Relaxed structures: Zn3PBi

Biaxial strain was applied to Zn3PBi in the (001) plane. Positive strain is tensile. Indices refer to the conventional cell of the ordered crystal (Pmm2). The atoms and the rest of the lattice relaxed, so that the only stress is the imposed one.

Zn3PBi (Pmm2), +0.8% biaxial strain in the (001) plane, relaxed in PBEsol (VASP):
{"group": "Pmm2", "cell": {"a": 3.927, "b": 4.231, "c": 6.522}, "sites": [["Bi", "1c", 0.5, 0, 0.862], ["P", "1b", 0, 0.5, 0.3756], ["Zn", "1a", 0, 0, 0.1761], ["Zn", "1d", 0.5, 0.5, 0.1392], ["Zn", "1d", 0.5, 0.5, 0.591]]}

Zn3PBi (Pmm2), +1.6% biaxial strain in the (001) plane, relaxed in PBEsol (VASP):
{"group": "Pmm2", "cell": {"a": 3.958, "b": 4.264, "c": 6.451}, "sites": [["Bi", "1c", 0.5, 0, 0.8621], ["P", "1b", 0, 0.5, 0.3758], ["Zn", "1a", 0, 0, 0.1752], ["Zn", "1d", 0.5, 0.5, 0.1391], ["Zn", "1d", 0.5, 0.5, 0.5917]]}

Zn3PBi (Pmm2), +2.4% biaxial strain in the (001) plane, relaxed in PBEsol (VASP):
{"group": "Pmm2", "cell": {"a": 3.99, "b": 4.298, "c": 6.384}, "sites": [["Bi", "1c", 0.5, 0, 0.862], ["P", "1b", 0, 0.5, 0.3759], ["Zn", "1a", 0, 0, 0.175], ["Zn", "1d", 0.5, 0.5, 0.1388], ["Zn", "1d", 0.5, 0.5, 0.5922]]}

Zn3PBi (Pmm2), +2.4% biaxial strain in the (001) plane, other dimensions held, relaxed in PBEsol (VASP):
{"group": "Pmm2", "cell": {"a": 3.99, "b": 4.298, "c": 6.591}, "sites": [["Bi", "1c", 0.5, 0, 0.8652], ["P", "1b", 0, 0.5, 0.3735], ["Zn", "1a", 0, 0, 0.1754], ["Zn", "1d", 0.5, 0.5, 0.1398], ["Zn", "1d", 0.5, 0.5, 0.59]]}
